Relaxed surfaces of BiPSn4Te4 (R3m)

Miller indices refer to the conventional cell with roughly a = 4.4 Å, c = 55.2 Å. A slab's termination, or an adsorbate's site, needn't be the most stable one. Unless it was free, the lattice is the bulk crystal's, which may come from another functional.

A (1 0 -1 10) slab (4 Bi, 4 P, 16 Sn and 16 Te atoms), relaxed in r2SCAN with the first 20 atoms held:
40
Lattice="4.3776 0 0 0 22.4412 0 0 0 24.3918" pbc="T T F"
Sn 2.189 20.767 10.363
Te 0 13.761 10.549
Bi 2.189 16.035 10.529
Te 0 18.3 10.515
P 0 0.193 10.62
Te 0 9.163 10.624
Te 0 4.543 10.714
Sn 2.189 11.28 10.711
Sn 2.189 6.643 10.812
Sn 2.189 2.032 10.896
Sn 0 0.461 13.496
Te 2.189 20.434 13.648
Te 2.189 15.896 13.682
Bi 0 18.169 13.662
P 2.189 2.327 13.753
Te 2.189 6.677 13.847
Te 2.189 11.297 13.757
Sn 0 13.415 13.844
Sn 0 8.778 13.945
Sn 0 4.166 14.029
Te 2.189 16.062 7.539
Sn 0 18.906 7.532
Te 2.189 2.365 7.609
Te 2.189 6.904 7.6
Te 2.189 11.516 7.563
Bi 0 13.703 7.599
Sn 0 8.932 7.661
Sn 0 4.442 7.77
P 2.189 20.588 7.766
Sn 0 0.129 7.925
Sn 2.189 2.402 16.45
Bi 2.189 20.447 16.606
P 0 4.327 16.672
Sn 2.189 15.706 16.688
Sn 2.189 5.997 16.806
Sn 2.189 10.945 16.786
Te 0 13.6 16.789
Te 0 18.131 16.76
Te 0 0.154 16.873
Te 0 8.92 16.915

A (1 0 -1 10) slab (8 Bi, 8 P, 32 Sn and 32 Te atoms), relaxed in r2SCAN with the first 20 atoms held:
80
Lattice="4.3776 0 0 0 44.8824 0 0 0 26.9915" pbc="T T F"
Sn 0 0.461 13.496
Sn 0 22.902 13.496
Te 2.189 20.434 13.648
Te 2.189 42.876 13.648
Te 2.189 15.896 13.682
Bi 0 18.169 13.662
Te 2.189 38.337 13.682
Bi 0 40.611 13.662
P 2.189 2.327 13.753
Te 2.189 6.677 13.847
Te 2.189 11.297 13.757
Sn 0 13.415 13.844
P 2.189 24.769 13.753
Te 2.189 29.119 13.847
Te 2.189 33.739 13.757
Sn 0 35.856 13.844
Sn 0 8.778 13.945
Sn 0 31.22 13.945
Sn 0 4.166 14.029
Sn 0 26.608 14.029
Te 2.189 11.611 7.291
Te 2.189 16.193 7.261
Te 2.189 34.055 7.273
Te 2.189 38.616 7.315
Te 2.189 29.425 7.363
Te 2.189 6.916 7.454
Sn 0 8.906 7.496
Bi 0 13.786 7.49
Sn 0 19.026 7.51
Te 2.189 24.871 7.499
Sn 0 31.53 7.485
Bi 0 36.358 7.505
Te 2.189 2.381 7.578
Sn 0 26.97 7.611
Sn 0 4.396 7.715
P 2.189 20.709 7.708
Sn 0 22.63 7.883
P 2.189 43.122 7.862
Sn 0 44.669 7.94
Bi 2.189 16.177 10.167
Sn 2.189 33.845 10.227
Bi 2.189 38.701 10.231
Sn 2.189 11.321 10.288
Sn 2.189 20.966 10.318
Te 0 9.245 10.442
Te 0 13.868 10.432
Te 0 18.411 10.449
Sn 2.189 29.25 10.376
Te 0 31.709 10.426
Te 0 36.318 10.442
Sn 2.189 43.336 10.381
Te 0 27.124 10.532
Sn 2.189 2.095 10.575
Sn 2.189 6.726 10.639
P 0 22.781 10.601
Sn 2.189 24.66 10.627
Te 0 40.848 10.565
P 0 0.309 10.685
Te 0 4.646 10.677
Sn 2.189 2.252 16.428
Sn 2.189 24.905 16.421
Sn 2.189 15.723 16.649
Bi 2.189 20.498 16.589
Bi 2.189 42.816 16.612
Sn 2.189 10.967 16.731
Te 0 18.149 16.705
P 0 26.795 16.661
Sn 2.189 28.505 16.748
Sn 2.189 33.426 16.722
Sn 2.189 38.171 16.651
P 0 4.255 16.783
Te 0 13.605 16.765
Te 0 36.066 16.78
Te 0 8.908 16.888
Te 0 22.619 16.856
Te 0 31.375 16.883
Te 0 40.603 16.863
Te 0 0.17 16.99
Sn 2.189 6.04 17.057
Sn 0 5.018 19.196

A (0001) slab (1 Bi, 1 P, 4 Sn and 4 Te atoms), relaxed in r2SCAN with the first 4 atoms held:
10
Lattice="4.3776 0 0 -2.1888 3.7911 0 0 0 30.8803" pbc="T T F"
Te 0 0 12.17
Sn 0 2.527 13.851
Te 2.189 1.264 16.038
Sn 0 0 17.739
Sn 0 0 7.375
P 0 2.527 8.659
Sn 2.189 1.264 10.201
Te 0 2.527 19.65
Bi 2.189 1.264 21.728
Te 0 0 23.446

A (10-17) slab (3 Bi, 3 P, 12 Sn and 12 Te atoms), relaxed in r2SCAN with the first 12 atoms held:
30
Lattice="4.3776 0 0 -2.1888 20.5466 0 0 0 24.4994" pbc="T T F"
Te 0 19.521 10.426
Sn 0 1.436 10.652
P 2.189 3.242 11.19
Sn 0 5.017 11.744
Te 2.189 7.526 11.947
Sn 0 9.588 12.364
Te 2.189 12.106 12.563
Sn 0 14.185 12.971
Te 2.189 16.662 13.19
Bi 0 18.912 13.516
Te 0 0.606 13.848
Sn 2.189 3.068 14.074
Sn 2.189 0.129 7.651
P 0 1.734 8.024
Te 0 5.952 8.321
Sn 2.189 3.643 8.546
Sn 2.189 7.832 8.926
Te 0 10.396 9.151
Sn 2.189 12.308 9.531
Te 0 15.003 9.721
Bi 2.189 17.025 10.093
P 0 4.854 14.401
Sn 2.189 6.514 14.819
Te 0 9.323 15.353
Sn 2.189 11.359 15.544
Te 0 13.991 15.895
Sn 2.189 16.121 16.207
Te 0 18.464 16.502
Bi 0 0.442 16.823
Te 2.189 2.465 17.17

A (10-14) slab (3 Bi, 3 P, 12 Sn and 12 Te atoms), relaxed in r2SCAN with the first 10 atoms held:
30
Lattice="4.3776 0 0 0 19.2215 0 0 0 24.9111" pbc="T T F"
Sn 2.189 3.529 10.888
Te 2.189 12.691 11.01
P 0 5.21 11.739
Sn 0 14.665 11.782
Te 2.189 17.063 12.438
Sn 2.189 6.858 12.6
Te 0 9.291 13.246
Bi 0 19.219 13.16
Te 2.189 2.143 13.885
Sn 2.189 11.246 14.023
Te 0 11.499 7.307
Sn 0 2.769 7.7
Sn 2.189 13.319 8.058
P 2.189 4.256 8.365
Te 0 15.918 8.903
Sn 0 6.119 9.206
Te 2.189 8.348 9.241
Bi 2.189 17.928 9.43
Sn 0 10.238 9.978
Te 0 1.043 10.171
Sn 0 4.507 14.638
Te 0 13.743 14.82
P 2.189 6.201 15.198
Sn 2.189 16.036 15.353
Sn 0 7.829 15.832
Te 0 18.152 16.051
Bi 2.189 1.429 16.791
Te 2.189 10.507 16.989
Te 0 3.316 17.549
Sn 0 12.419 17.481
